Relaxed point defects in Cu2HgGeTeS3 (Cm)

Each is one defect in a periodic cell, named by the atoms that it adds and removes. Nearby atoms may have rearranged, and its site needn't be the most stable one. Unless it was free, the lattice is the bulk crystal's, which may come from another functional.

One Te vacancy (Cu12Ge6Hg6S18Te5, charge -2), loosely relaxed in r2SCAN:
47
Lattice="3.8904 -8.0132 -5.4374 4.1641 -8.0132 5.4294 -8.0545 -8.0132 0.0079" pbc="T T T"
S 1.838 -9.812 -4.417
S -2.151 -13.869 -4.249
Ge -2.215 -12.038 -3.002
Hg 1.93 -11.929 -2.999
Ge 2.161 -7.983 -2.911
Hg -1.915 -8.026 -2.786
S -0.045 -16.05 -1.559
S 4.121 -11.976 -1.554
S -3.921 -12.079 -1.45
S 0.218 -8.011 -1.465
Te 3.76 -16.008 -1.366
Te -0.257 -20.067 -1.33
Hg -3.4 -16.063 -1.287
Te -0.253 -12.029 -1.308
Te -4.241 -8.016 -1.291
Te -0.224 -3.974 -1.305
Cu 4.023 -18.238 -0.071
Cu 0.039 -17.79 -0.098
Cu 0.056 -14.319 -0.094
Cu 3.992 -13.747 -0.106
Cu 0.027 -9.787 -0.06
Cu 0.029 -6.225 -0.06
Cu 0.072 -22.261 0.03
Cu -4.08 -10.266 -0.01
Cu -4.056 -5.778 0.022
Cu -3.874 -13.733 0.093
Cu 4.198 -10.377 0.061
Cu 0.036 -1.763 0.058
S 6.005 -14.201 0.955
S 2.093 -10.216 1.015
S 2.085 -5.857 1.013
S 2.018 -18.192 1.082
S -1.91 -14.2 1.144
S 2.011 -13.845 1.071
S -2.023 -9.771 1.064
S -2.001 -6.192 1.084
S -1.921 -17.886 1.165
S -6.04 -10.154 1.172
Ge 1.989 -12.025 2.434
Ge 1.972 -3.979 2.386
Ge -2.056 -16.034 2.505
Hg 6.164 -12.196 2.5
Ge -2.189 -7.987 2.5
Hg 2.152 -8.017 2.527
Hg -1.889 -11.899 2.553
S 0.266 -12.033 3.943
S -3.773 -16.045 4.005

One Cu vacancy (Cu11Ge6Hg6S18Te6, charge -1), loosely relaxed in r2SCAN:
47
Lattice="3.8904 -8.0132 -5.4374 4.1641 -8.0132 5.4294 -8.0545 -8.0132 0.0079" pbc="T T T"
S -2.112 -13.713 -4.333
S 1.885 -9.792 -4.336
Hg -2.093 -15.862 -2.936
Ge -2.181 -11.975 -2.923
Hg 1.972 -11.971 -2.885
Ge 1.758 -7.973 -2.947
S 0.056 -16.108 -1.445
S -3.919 -12.026 -1.441
S 4.104 -12.039 -1.446
S 0.076 -8.044 -1.402
Te 3.768 -16.014 -1.317
Te -4.302 -7.989 -1.277
Te 3.749 -8.01 -1.311
Te -0.252 -4.01 -1.288
Te -0.305 -20.273 -1.191
Te -0.241 -12.019 -1.245
Cu 0.026 -17.97 -0.099
Cu 4.064 -18.231 -0.033
Cu -0.009 -14.297 -0.032
Cu -4.012 -13.806 0.004
Cu 4.003 -13.804 0.03
Cu -4.018 -10.23 -0.014
Cu 4.054 -10.238 -0.023
Cu 0.033 -6.225 -0.002
Cu -3.988 -5.747 0.048
Cu 0.036 -1.775 -0.024
Cu 0.002 -9.807 0.052
S 2.048 -18.19 1.102
S -1.99 -17.877 1.077
S -2.009 -14.243 1.111
S 5.995 -14.235 1.084
S 1.973 -13.821 1.11
S -6.02 -10.183 1.144
S 2.036 -10.188 1.118
S -2.033 -9.843 1.138
S -1.992 -6.214 1.113
S 2.014 -5.768 1.109
Hg -1.899 -20.104 2.531
Ge -2.11 -16.078 2.471
Ge 1.931 -12.001 2.491
Ge -2.117 -8.02 2.505
Ge 1.971 -3.971 2.535
Hg 2.107 -16.021 2.584
Hg 2.178 -7.953 2.605
Hg -2.008 -12.007 2.65
S -3.759 -16.047 3.971
S 0.223 -12.021 3.987

One Hg vacancy (Cu12Ge6Hg5S18Te6, charge -2), loosely relaxed in r2SCAN:
47
Lattice="3.8904 -8.0132 -5.4374 4.1641 -8.0132 5.4294 -8.0545 -8.0132 0.0079" pbc="T T T"
S 1.852 -9.801 -4.293
S -2.176 -13.845 -4.226
Ge -2.259 -12.023 -2.975
Ge 1.901 -8.003 -2.851
Hg 1.985 -11.998 -2.832
Te -3.96 -16.027 -1.605
S -0.062 -16.035 -1.509
S -3.93 -12.018 -1.408
S 4.138 -12.036 -1.442
S 0.116 -8.018 -1.417
Te -0.277 -20.074 -1.291
Te 3.752 -16.034 -1.311
Te -0.295 -12.013 -1.287
Te -0.272 -3.993 -1.282
Te -4.303 -8.004 -1.236
Cu -0.011 -17.784 -0.066
Cu -4.014 -13.941 -0.112
Cu 4.059 -10.098 -0.122
Cu 4.029 -18.243 0.001
Cu 0.014 -14.295 -0.049
Cu 4.028 -13.819 -0.005
Cu 0.002 -9.8 0.022
Cu 0.013 -6.222 0.015
Cu 0.039 -22.263 0.054
Cu -4.047 -10.245 0.058
Cu -4.069 -5.772 0.098
Cu 0.02 -1.792 0.071
S 1.989 -18.184 1.101
S -2.018 -17.827 1.122
S -2.01 -14.225 1.111
S 6.027 -14.229 1.127
S 1.988 -13.822 1.103
S 2.06 -10.202 1.053
S -2.025 -9.8 1.148
S -2.016 -6.209 1.138
S 2.049 -5.866 1.066
S -6.047 -10.209 1.172
Ge 1.934 -4.007 2.425
Ge -2.092 -16.022 2.512
Ge 1.926 -12 2.478
Hg 2.13 -8.012 2.54
Hg -1.893 -20.034 2.587
Hg 2.116 -16.018 2.606
Hg -1.923 -12.014 2.579
Ge -2.206 -8.002 2.571
S -3.797 -16.049 4.036
S 0.223 -12.039 4.017

One Ge vacancy (Cu12Ge5Hg6S18Te6, charge -4), loosely relaxed in r2SCAN:
47
Lattice="3.8904 -8.0132 -5.4374 4.1641 -8.0132 5.4294 -8.0545 -8.0132 0.0079" pbc="T T T"
S -2.101 -13.868 -4.306
S 1.847 -9.852 -4.293
Hg 1.944 -12.355 -3.024
Ge 1.816 -8.027 -2.972
Ge -2.164 -12.058 -2.921
Hg -1.632 -15.987 -2.632
Te 3.373 -16.034 -1.586
S -3.954 -12.102 -1.495
S 4.091 -12.059 -1.449
S 0.131 -8.013 -1.431
Te 3.862 -8.011 -1.398
Te -0.217 -20.053 -1.266
Te -0.174 -12 -1.28
Te -4.263 -8.041 -1.324
Te -0.223 -4.016 -1.316
S 0.295 -16.015 -1.181
Cu 4.04 -18.037 -0.13
Cu 3.966 -14.007 -0.146
Cu -4.007 -10.318 -0.05
Cu 3.96 -10.23 -0.063
Cu -3.974 -5.767 -0.064
Cu 0.067 -22.256 0.038
Cu -4.069 -13.842 0.024
Cu -0.07 -9.765 0.05
Cu 0.004 -6.241 0.048
Cu 0.004 -17.83 0.078
Cu -0.077 -14.21 0.091
Cu 0.025 -1.865 0.101
S 6.025 -14.249 1.044
S -2.112 -9.729 0.99
S -2.045 -6.267 0.978
S 2.049 -18.273 1.11
S -2.09 -17.816 1.099
S 2.006 -13.795 1.124
S 1.992 -10.174 1.113
S -2.088 -14.142 1.209
S -5.999 -10.209 1.175
S 1.996 -5.832 1.158
Hg -1.92 -20.049 2.494
Ge -2.084 -16 2.469
Hg 2.17 -16.022 2.539
Ge 1.927 -11.965 2.478
Hg -1.912 -11.588 2.486
Ge 1.937 -4.022 2.515
Hg 2.048 -8.001 3.142
S 0.201 -11.975 3.963
S -3.686 -16.086 4.104

One Ge vacancy (Cu12Ge5Hg6S18Te6, charge -3, atomic moments summing to 0.8 μB), loosely relaxed in r2SCAN:
47
Lattice="3.8904 -8.0132 -5.4374 4.1641 -8.0132 5.4294 -8.0545 -8.0132 0.0079" pbc="T T T"
S -2.106 -13.863 -4.3
S 1.839 -9.818 -4.339
Hg 1.929 -12.288 -3.058
Ge 1.791 -8.012 -2.981
Ge -2.167 -12.053 -2.916
Hg -1.664 -15.978 -2.623
Te 3.378 -16.009 -1.493
S -3.934 -12.077 -1.467
S 4.077 -12.041 -1.467
S 0.128 -8.025 -1.419
Te 3.834 -8.017 -1.41
Te -0.24 -20.055 -1.263
Te -0.201 -12.016 -1.274
Te -4.309 -8.038 -1.284
Te -0.226 -4.011 -1.298
S 0.32 -16.035 -1.225
Cu 4.038 -18.075 -0.136
Cu 3.992 -13.927 -0.112
Cu 3.99 -10.23 -0.054
Cu 0.077 -22.274 0.013
Cu -4.046 -13.852 0
Cu -3.966 -10.3 0.001
Cu -0.048 -9.803 0.049
Cu 0.007 -6.238 0.037
Cu -3.952 -5.779 -0.024
Cu 0.018 -17.822 0.077
Cu -0.029 -14.246 0.069
Cu 0.039 -1.825 0.08
S 6.027 -14.234 1.023
S -2.006 -6.272 1.035
S 2.04 -18.261 1.135
S -2.066 -17.813 1.104
S 2.014 -10.18 1.105
S -2.045 -9.751 1.068
S 2.01 -5.823 1.134
S -2.057 -14.172 1.175
S 2.015 -13.798 1.153
S -5.996 -10.203 1.17
Hg -1.906 -20.042 2.514
Ge -2.119 -16.006 2.49
Ge 1.932 -11.964 2.495
Hg -1.926 -11.712 2.457
Ge 1.932 -4.017 2.511
Hg 2.138 -16.023 2.594
Hg 1.946 -8.007 2.912
S -3.796 -16.077 4.046
S 0.213 -11.993 3.985

One interstitial S atom (Cu12Ge6Hg6S19Te6, charge -2), loosely relaxed in r2SCAN:
49
Lattice="3.8904 -8.0132 -5.4374 4.1641 -8.0132 5.4294 -8.0545 -8.0132 0.0079" pbc="T T T"
S -2.341 -13.974 -4.239
S 1.988 -9.849 -4.208
Hg 2.056 -12.228 -2.914
Ge -2.206 -12.146 -2.905
Ge 1.738 -7.993 -2.896
Hg -6.056 -11.972 -2.711
Hg -1.975 -15.962 -2.556
S -0.125 -8.191 -1.644
S 4.182 -11.961 -1.506
S 0.206 -16.068 -1.386
S -3.86 -11.938 -1.394
Te -4.22 -7.987 -1.421
Te -0.218 -12.091 -1.281
Te -0.244 -20.021 -1.214
Te 3.671 -7.929 -1.185
Te -0.275 -4.086 -1.171
Te 3.585 -16.063 -0.654
Cu -0.782 -6.456 -0.346
Cu -4.447 -5.761 -0.156
Cu -0.108 -22.29 -0.012
Cu 0.147 -14.295 0.02
Cu -3.714 -13.692 0.04
Cu 4.138 -13.629 0.017
Cu 4.026 -10.223 -0.007
Cu -3.966 -10.094 0.019
Cu 0.048 -9.837 -0.011
Cu 4.219 -18.411 0.117
Cu 0.056 -17.809 0.067
Cu 0.094 -1.823 0.109
S 2.339 -5.345 0.943
S -2.572 -6.158 1.038
S 2.073 -18.492 1.081
S -2.021 -17.856 1.123
S -1.854 -14.227 1.139
S 2.077 -13.58 1.105
S -1.968 -9.797 1.117
S 6.045 -14.145 1.202
S 2.038 -10.113 1.167
S -5.943 -9.943 1.192
S 0.183 -7.05 1.634
Hg 2.005 -16.023 2.066
Ge -2.105 -16.047 2.494
Hg -1.998 -11.937 2.504
Ge 1.941 -11.877 2.542
Ge -5.985 -11.831 2.458
Ge -1.743 -7.923 2.508
Hg 2.048 -7.918 2.925
S 0.17 -11.978 3.96
S -3.808 -16.099 4.06

One interstitial S atom (Cu12Ge6Hg6S19Te6, charge -1, atomic moments summing to 0.8 μB), loosely relaxed in r2SCAN:
49
Lattice="3.8904 -8.0132 -5.4374 4.1641 -8.0132 5.4294 -8.0545 -8.0132 0.0079" pbc="T T T"
S -2.33 -13.869 -4.229
S 1.982 -9.85 -4.208
Hg 2.055 -12.2 -2.899
Ge -2.22 -12.042 -2.886
Ge 1.795 -7.988 -2.908
Hg -1.974 -15.949 -2.631
S -0.024 -8.154 -1.575
S 4.182 -12.008 -1.486
S 0.216 -16.048 -1.419
S -3.902 -11.929 -1.399
Te -0.223 -12.07 -1.266
Te -4.322 -7.979 -1.337
Te -0.197 -19.988 -1.179
Te 3.712 -7.931 -1.203
Te -0.275 -4.048 -1.199
Te 3.695 -16.111 -0.823
Cu -0.779 -6.393 -0.332
Cu -4.465 -5.688 -0.18
Cu -0.058 -22.289 -0.027
Cu 0.17 -14.29 -0.003
Cu -3.723 -13.662 0.021
Cu 4.14 -13.712 0.002
Cu 4.036 -10.229 -0.044
Cu -3.986 -10.129 0.033
Cu 0.051 -9.848 -0.003
Cu 0.03 -17.768 0.05
Cu 0.08 -1.801 0.1
Cu 4.172 -18.396 0.156
S -2.601 -6.105 1.01
S 2.065 -18.309 1.136
S -2.024 -17.85 1.113
S -1.835 -14.235 1.101
S 2.092 -13.702 1.117
S 2.05 -10.168 1.141
S -1.983 -9.814 1.091
S 6.068 -14.169 1.165
S -5.962 -10.027 1.191
S 2.445 -5.528 1.17
S 0.072 -7.047 1.618
Hg 2.009 -15.991 2.355
Ge -2.114 -16.039 2.477
Hg -2.035 -11.985 2.454
Ge -5.964 -11.867 2.523
Ge 1.92 -11.935 2.524
Ge -1.822 -7.957 2.47
Hg -1.908 -20.007 2.66
Hg 2.053 -8.01 2.846
S 0.146 -11.933 3.934
S -3.804 -16.089 4.04

One interstitial Te atom (Cu12Ge6Hg6S18Te7, charge -2), loosely relaxed in r2SCAN:
49
Lattice="3.8904 -8.0132 -5.4374 4.1641 -8.0132 5.4294 -8.0545 -8.0132 0.0079" pbc="T T T"
S 2.076 -9.86 -4.278
S -2.015 -13.922 -4.185
Hg -2.398 -16.452 -3.065
Ge -2.046 -12.027 -3.026
Ge 1.798 -8.078 -2.83
Hg 2.236 -11.938 -2.671
Ge -2.228 -19.156 -2.252
S -0.166 -8.358 -1.796
S -3.764 -11.797 -1.63
S -0.014 -16.154 -1.496
Te -4.081 -7.656 -1.44
Te -0.161 -12.1 -1.287
Te -0.278 -4.198 -1.267
Te 3.711 -16.011 -1.167
Te 3.804 -7.814 -1.17
Te -0.207 -20.185 -0.982
S 4.121 -12.009 -0.998
Cu -0.593 -6.674 -0.358
Cu -3.703 -9.911 -0.338
Cu 0.016 -1.789 -0.171
Cu 0.022 -14.384 -0.091
Cu -3.704 -13.449 -0.07
Cu 4.358 -18.266 -0.024
Cu 0.105 -17.844 0.034
Cu 0.044 -9.839 -0.014
Cu -4.014 -5.555 0.061
Cu 4.163 -13.889 0.209
Cu 3.988 -10.041 0.156
Cu 0.149 -22.386 0.265
S -5.843 -9.961 0.429
S 1.384 -6.984 0.71
S 2.246 -18.354 0.924
Te 2.116 -4.609 0.924
S 1.98 -13.757 0.971
S -1.908 -14.09 1.119
S -1.965 -9.759 1.093
S -1.958 -17.719 1.16
S 6.123 -14.29 1.233
S 1.96 -10.176 1.236
S -2.126 -6.135 1.202
Hg 1.838 -16.131 1.991
Ge -2.029 -15.896 2.519
Ge 1.917 -12.036 2.461
Ge -2.138 -7.982 2.549
Hg -1.927 -19.912 2.619
Hg -2.125 -11.826 2.645
Hg 2.155 -7.885 2.838
S 0.184 -11.942 3.921
S -3.764 -15.942 4.013

One interstitial Te atom (Cu12Ge6Hg6S18Te7, charge -1, atomic moments summing to 0.7 μB), loosely relaxed in r2SCAN:
49
Lattice="3.8904 -8.0132 -5.4374 4.1641 -8.0132 5.4294 -8.0545 -8.0132 0.0079" pbc="T T T"
S -2.126 -13.794 -4.326
S 2.053 -9.817 -4.31
Ge -2.09 -11.972 -3.021
Ge 1.79 -8.027 -2.889
Hg -2.148 -15.958 -2.815
Hg 2.131 -11.937 -2.764
Ge -2.302 -19.251 -2.537
S -0.13 -8.333 -1.771
S -3.802 -11.826 -1.595
S 0.08 -16.114 -1.433
Te -4.181 -7.829 -1.387
Te -0.193 -12.095 -1.301
Te 3.699 -15.987 -1.174
Te 3.755 -7.886 -1.173
Te -0.228 -4.132 -1.233
Te -0.248 -20.05 -1.099
S 4.055 -12.025 -1.138
Cu -0.618 -6.604 -0.411
Cu -3.583 -13.589 -0.181
Cu -3.818 -10.026 -0.152
Cu 4.316 -18.249 -0.041
Cu 0.12 -14.334 -0.046
Cu 0.052 -9.852 -0.034
Cu -4.058 -5.669 -0.013
Cu 0.131 -1.767 -0.018
Cu 0.058 -22.297 0.091
Cu 0.091 -17.824 0.092
Cu 4.001 -10.124 0.106
Cu 4.128 -13.833 0.168
S 1.277 -7.032 0.819
Te 2.227 -4.86 0.827
S -5.834 -9.776 0.856
S 2.215 -18.293 0.951
S -1.985 -17.75 1.129
S -1.835 -14.123 1.114
S 2.034 -13.77 1.067
S -1.94 -9.772 1.105
S 6.108 -14.231 1.174
S 1.981 -10.231 1.192
S -2.168 -6.145 1.155
Hg 1.864 -16.093 2.119
Ge -2.064 -15.933 2.486
Ge 1.96 -12.024 2.522
Ge -2.103 -7.976 2.514
Hg -1.919 -19.938 2.585
Hg -2.041 -11.893 2.631
Hg 2.159 -8.125 2.866
S -3.744 -15.994 4.018
S 0.212 -11.971 3.952

One interstitial Cu atom (Cu13Ge6Hg6S18Te6, charge +1), loosely relaxed in r2SCAN:
49
Lattice="3.8904 -8.0132 -5.4374 4.1641 -8.0132 5.4294 -8.0545 -8.0132 0.0079" pbc="T T T"
S 1.912 -9.592 -4.472
S -2.16 -13.827 -4.318
Hg -2.07 -16.022 -2.871
Ge -2.273 -12.026 -2.932
Hg 1.661 -11.408 -2.901
Ge 1.784 -7.875 -2.933
Cu 2.999 -13.598 -2.452
S 4.143 -11.967 -1.478
S 0.064 -16.131 -1.428
S -3.976 -12.068 -1.447
S 0.1 -8.069 -1.405
Te -0.236 -20.048 -1.281
Te 3.741 -16.058 -1.33
Te -4.266 -8.014 -1.254
Te 3.752 -8.034 -1.293
Te -0.321 -12.15 -1.237
Te -0.283 -4.072 -1.203
Cu 4.034 -13.783 -0.052
Cu 0.097 -1.8 -0.05
Cu 0.027 -22.261 -0.018
Cu 4.041 -18.269 0.027
Cu 0.012 -17.862 0.045
Cu 0.093 -14.375 0.034
Cu -3.979 -13.84 -0.005
Cu -4.005 -10.275 -0.047
Cu 0.012 -9.885 -0.003
Cu 4.02 -10.22 0.074
Cu 0.041 -6.308 0.086
Cu -4.005 -5.792 0.069
S 2.03 -18.223 1.13
S -2.021 -17.838 1.128
S -1.97 -14.261 1.092
S 6.04 -14.136 1.06
S 2.042 -13.843 1.129
S -5.997 -10.203 1.09
S 2.007 -10.25 1.131
S -2.023 -9.984 1.078
S 2.058 -5.82 1.116
S -1.997 -6.341 1.197
Ge -2.062 -16.032 2.512
Ge 1.939 -12.043 2.54
Ge -2.158 -8.222 2.478
Ge 1.998 -3.983 2.466
Hg 2.125 -16.024 2.601
Hg -1.889 -12.124 2.602
Hg 6.076 -11.975 2.592
Hg 2.148 -8.038 2.559
S -3.783 -16.036 3.989
S 0.234 -12.043 4.046

One interstitial Hg atom (Cu12Ge6Hg7S18Te6, charge +2), loosely relaxed in r2SCAN:
49
Lattice="3.8904 -8.0132 -5.4374 4.1641 -8.0132 5.4294 -8.0545 -8.0132 0.0079" pbc="T T T"
S 1.885 -9.634 -4.384
S -2.351 -13.828 -4.23
Hg 0.674 -12.909 -3.862
Ge 1.829 -7.812 -2.972
Ge -2.391 -11.933 -2.917
Hg -1.988 -16.141 -2.839
Hg 2.575 -11.029 -2.527
S 0.171 -16.058 -1.53
S 0.147 -8.028 -1.495
S -4.032 -11.992 -1.403
Te -0.238 -12.023 -1.414
Te -0.189 -19.99 -1.295
Te 3.799 -16.087 -1.258
S 4.305 -12.141 -1.311
Te -4.296 -7.974 -1.27
Te 3.8 -7.96 -1.316
Te -0.316 -4.041 -1.215
Cu -0.051 -22.242 -0.081
Cu 0.084 -14.25 -0.118
Cu 4.073 -10.203 -0.057
Cu 0.09 -9.813 -0.051
Cu 0.039 -1.76 -0.055
Cu 0.048 -17.767 -0.026
Cu -3.941 -13.776 -0.007
Cu -3.986 -10.205 0.01
Cu 0.272 -6.272 -0.031
Cu 4.057 -18.324 0.092
Cu 4.005 -13.901 0.086
S -1.774 -6.69 0.853
S -1.925 -14.278 0.997
S -1.937 -10.021 1.031
S 2.008 -18.168 1.125
S -1.984 -17.804 1.063
S 6.041 -14.068 1.08
S 1.983 -13.815 1.088
S -6.032 -10.227 1.075
S 2.069 -10.216 1.084
S 2.141 -5.83 1.127
Hg -1.99 -12.178 2.418
Ge -2.07 -16.029 2.468
Ge 1.948 -12.017 2.478
Ge -1.972 -8.25 2.466
Ge 2.046 -4.01 2.472
Hg -2.018 -19.875 2.594
Hg 2.12 -15.938 2.599
Hg 2.098 -8.029 2.563
S 0.167 -11.913 3.896
S -3.794 -16.02 3.951
Cu -0.618 -13.658 4.987

One interstitial Hg atom (Cu12Ge6Hg7S18Te6, charge +1, atomic moments summing to 0.8 μB), loosely relaxed in r2SCAN:
49
Lattice="3.8904 -8.0132 -5.4374 4.1641 -8.0132 5.4294 -8.0545 -8.0132 0.0079" pbc="T T T"
S -2.347 -13.814 -4.299
Hg 0.758 -12.619 -4.273
S 1.957 -9.626 -4.31
Ge 1.88 -7.807 -2.961
Hg -1.944 -16.04 -2.876
Ge -2.314 -11.962 -2.936
Hg 2.197 -11.1 -2.244
S 0.181 -16.121 -1.494
S 0.196 -8.046 -1.472
S 4.255 -12.103 -1.353
S -3.975 -11.973 -1.41
Te -0.217 -20.011 -1.312
Te -0.267 -12.149 -1.302
Te 3.853 -7.951 -1.321
Te 3.833 -16.107 -1.198
Te -4.277 -7.938 -1.246
Te -0.361 -4.068 -1.183
Cu -0.082 -22.253 -0.093
Cu 4.081 -10.198 -0.057
Cu 0.142 -9.889 -0.1
Cu 0.041 -17.827 0.016
Cu 0.139 -14.364 -0.038
Cu -3.952 -13.76 -0.016
Cu -3.97 -10.182 0.009
Cu 0.263 -6.31 0.007
Cu 0.054 -1.781 -0.023
Cu 4.078 -18.368 0.078
Cu 4.037 -13.872 0.057
S -1.923 -14.36 0.984
S -1.911 -9.962 1.013
S -1.743 -6.678 0.979
S 2.016 -18.166 1.149
S -1.983 -17.853 1.102
S 6.048 -14.047 1.109
S 2.028 -13.828 1.102
S -6.008 -10.198 1.078
S 2.097 -10.201 1.102
S 2.141 -5.802 1.13
Hg -2.159 -12.17 2.201
Ge -2.053 -16.067 2.495
Ge 1.912 -12.014 2.471
Ge -1.949 -8.248 2.513
Ge 1.995 -3.971 2.478
Hg 2.176 -15.954 2.647
Hg 2.104 -7.996 2.563
Hg 6.04 -11.895 2.661
S 0.027 -11.83 3.687
S -3.781 -16.049 3.971
Cu -0.678 -13.591 4.843

One interstitial Ge atom (Cu12Ge7Hg6S18Te6, charge +2), loosely relaxed in r2SCAN:
49
Lattice="3.8904 -8.0132 -5.4374 4.1641 -8.0132 5.4294 -8.0545 -8.0132 0.0079" pbc="T T T"
S 1.938 -9.578 -4.477
S -2.134 -13.796 -4.293
Hg 1.119 -11.735 -3.562
Hg -2.113 -16.016 -2.878
Ge -2.391 -12.02 -2.901
Ge 1.815 -7.932 -2.89
Hg -2.063 -8.149 -2.716
S 0.068 -16.084 -1.453
Ge 2.299 -13.601 -1.537
S -4.049 -12.048 -1.394
S 4.133 -11.96 -1.377
S 0.106 -8.044 -1.403
Te -0.256 -20.004 -1.264
Te 3.759 -16.065 -1.307
Te -0.377 -11.994 -1.262
Te 3.768 -8.013 -1.242
Te -4.294 -7.946 -1.196
Te -0.296 -4.008 -1.176
Cu 0.086 -22.224 -0.025
Cu 3.995 -18.275 0.011
Cu -0.006 -17.799 0.029
Cu 0.131 -14.266 -0.046
Cu -3.986 -13.812 0.037
Cu -4.031 -10.236 -0.032
Cu 0.083 -6.256 0.01
Cu 0.129 -1.745 -0.017
Cu 4.046 -10.193 0.083
Cu 0.043 -9.808 0.052
Cu -3.919 -5.683 0.137
Cu 4.166 -13.654 0.226
S 1.984 -18.22 1.136
S -1.929 -14.247 1.056
S -6.002 -10.206 1.136
S 2.027 -10.204 1.148
S -2.023 -9.95 1.066
S 2.042 -5.801 1.135
S -2.002 -17.814 1.152
S 6.159 -14.146 1.155
S -1.919 -6.318 1.154
S 2.071 -13.848 1.253
Ge -2.054 -16.003 2.516
Hg -1.973 -12.148 2.549
Ge -2.139 -8.218 2.465
Ge 1.946 -3.997 2.517
Ge 1.942 -11.967 2.574
Hg 6.033 -11.945 2.596
Hg 2.169 -7.972 2.565
S -3.771 -16.004 3.995
S 0.179 -12.024 3.991

One interstitial Ge atom (Cu12Ge7Hg6S18Te6, charge +1, atomic moments summing to 0.7 μB), loosely relaxed in r2SCAN:
49
Lattice="3.8904 -8.0132 -5.4374 4.1641 -8.0132 5.4294 -8.0545 -8.0132 0.0079" pbc="T T T"
S 1.934 -9.438 -4.513
S -2.141 -13.792 -4.266
Hg 1.126 -11.672 -3.591
Ge -2.374 -12.01 -2.869
Ge 1.815 -7.868 -2.908
Hg -2.097 -16.024 -2.847
Hg -2.066 -8.053 -2.739
Ge 2.208 -13.476 -1.887
S 0.079 -16.126 -1.45
S -4.072 -12.049 -1.397
S 4.163 -11.96 -1.386
S 0.116 -8.022 -1.403
Te -0.217 -20.014 -1.262
Te 3.749 -16.05 -1.277
Te -0.45 -11.959 -1.165
Te -4.297 -7.951 -1.196
Te 3.755 -7.996 -1.249
Te -0.327 -4.028 -1.116
Cu 0.204 -14.238 -0.161
Cu 0.054 -22.223 0.025
Cu 3.997 -18.264 0.004
Cu -4.011 -10.24 -0.029
Cu 0.138 -1.739 0.008
Cu 0.011 -17.822 0.059
Cu -3.992 -13.805 0.053
Cu 4.105 -13.698 0.125
Cu 4.057 -10.19 0.052
Cu 0.095 -9.754 0.077
Cu 0.075 -6.284 0.087
Cu -3.928 -5.682 0.167
S -1.905 -14.302 1.029
S -5.986 -10.209 1.143
S -1.995 -10.051 1.075
S 1.995 -18.205 1.166
S -2.005 -17.827 1.153
S 6.107 -14.073 1.153
S 2.062 -13.831 1.223
S 2.057 -10.208 1.164
S -1.957 -6.506 1.152
S 2.047 -5.808 1.177
Ge -2.046 -16.02 2.519
Hg -1.946 -12.238 2.526
Ge -2.109 -8.335 2.486
Ge 1.97 -3.989 2.541
Ge 1.947 -11.992 2.581
Hg 5.982 -11.925 2.626
Hg 2.151 -7.997 2.626
S -3.756 -15.995 4.009
S 0.186 -12.034 4.004

S in place of one Ge atom (Cu12Ge5Hg6S19Te6, charge +1, atomic moments summing to 0.8 μB), loosely relaxed in r2SCAN:
48
Lattice="3.8904 -8.0132 -5.4374 4.1641 -8.0132 5.4294 -8.0545 -8.0132 0.0079" pbc="T T T"
S -2.066 -13.843 -4.326
S 1.892 -9.788 -4.348
Hg 1.967 -12.115 -3.048
Ge 1.829 -8.001 -2.958
Hg -2.033 -16.056 -2.931
Ge -2.214 -12.069 -2.897
S 1.562 -16.016 -2.519
S -3.99 -12.132 -1.505
S 4.087 -12.04 -1.468
S 0.144 -8.036 -1.439
Te -0.219 -20.04 -1.272
Te -0.186 -12.119 -1.307
Te -4.332 -8.026 -1.269
Te 3.803 -8.032 -1.31
Te -0.226 -3.94 -1.271
Te 3.64 -16.004 -1.176
S 0.069 -16.038 -1.116
Cu -3.928 -10.34 -0.122
Cu 0.126 -9.897 -0.078
Cu 0.057 -6.178 -0.054
Cu -3.956 -5.735 -0.093
Cu 0.109 -22.266 0.001
Cu 4.063 -18.254 0.031
Cu -4.021 -13.842 0.004
Cu 4.048 -13.76 0.039
Cu 4.042 -10.253 -0.049
Cu 0.078 -1.75 0.05
Cu -0.009 -17.896 0.171
Cu -0.005 -14.196 0.213
S -1.926 -9.966 0.767
S -1.954 -6.057 0.861
S 6.081 -14.238 1.037
S -2.067 -17.834 1.133
S -5.942 -10.238 1.095
S 2.073 -10.197 1.127
S 2.031 -5.811 1.121
S 2.046 -18.256 1.182
S -2.063 -14.215 1.168
S 2.039 -13.805 1.205
Hg -1.994 -11.771 2.418
Ge -2.146 -16.018 2.522
Hg 6.094 -12.067 2.47
Ge 1.948 -4.007 2.529
Ge 1.92 -11.975 2.551
Hg 1.988 -7.99 2.581
Hg 2.111 -16.038 2.656
S 0.147 -11.953 3.944
S -3.87 -16.037 4.007

Te in place of one Cu atom (Cu11Ge6Hg6S18Te7, charge +3), loosely relaxed in r2SCAN:
48
Lattice="3.8904 -8.0132 -5.4374 4.1641 -8.0132 5.4294 -8.0545 -8.0132 0.0079" pbc="T T T"
S 1.855 -9.867 -4.33
S -1.891 -13.691 -4.17
Hg 1.969 -12.076 -2.889
Ge -2.158 -11.863 -2.863
Ge 1.734 -8.128 -2.869
Hg -2.043 -16.043 -2.822
S 0.09 -16.039 -1.438
S -3.897 -11.986 -1.42
S 4.107 -12.035 -1.437
S 0.033 -8.085 -1.407
Te 3.746 -16.02 -1.257
Te 3.752 -7.974 -1.297
Te -0.255 -4.102 -1.263
Te -0.247 -19.96 -1.2
Te -0.212 -12.007 -1.219
Te -4.391 -7.985 -1.232
Cu 4.081 -10.217 -0.076
Cu 4.051 -18.251 -0.03
Cu 0.025 -14.266 -0.022
Cu -3.95 -13.769 -0.023
Cu 3.942 -13.786 -0.006
Cu -3.983 -10.206 0.008
Cu 0.114 -6.332 0.041
Cu -3.88 -5.744 0.004
Cu -0.004 -1.817 0.029
Te -0.038 -22.789 0.064
Cu 0.13 -17.705 0.065
Cu -0.007 -9.811 0.075
S -1.966 -17.79 1.002
S 2.068 -10.244 1.031
S 2.094 -18.116 1.145
S -1.994 -14.171 1.086
S 1.982 -13.805 1.14
S -6.004 -10.201 1.133
S -2.028 -9.839 1.143
S -1.928 -6.245 1.092
S 2.098 -5.734 1.064
S 5.84 -14.227 1.198
Hg 1.718 -7.988 2.202
Ge -2.064 -16.008 2.401
Ge 1.936 -11.98 2.497
Ge -2.088 -8.021 2.512
Ge 1.913 -3.985 2.519
Hg 2.02 -15.927 2.626
Hg -1.904 -12.025 2.587
Hg -1.879 -19.642 2.747
S 4.049 -8.464 3.595
S 0.239 -12.015 3.993
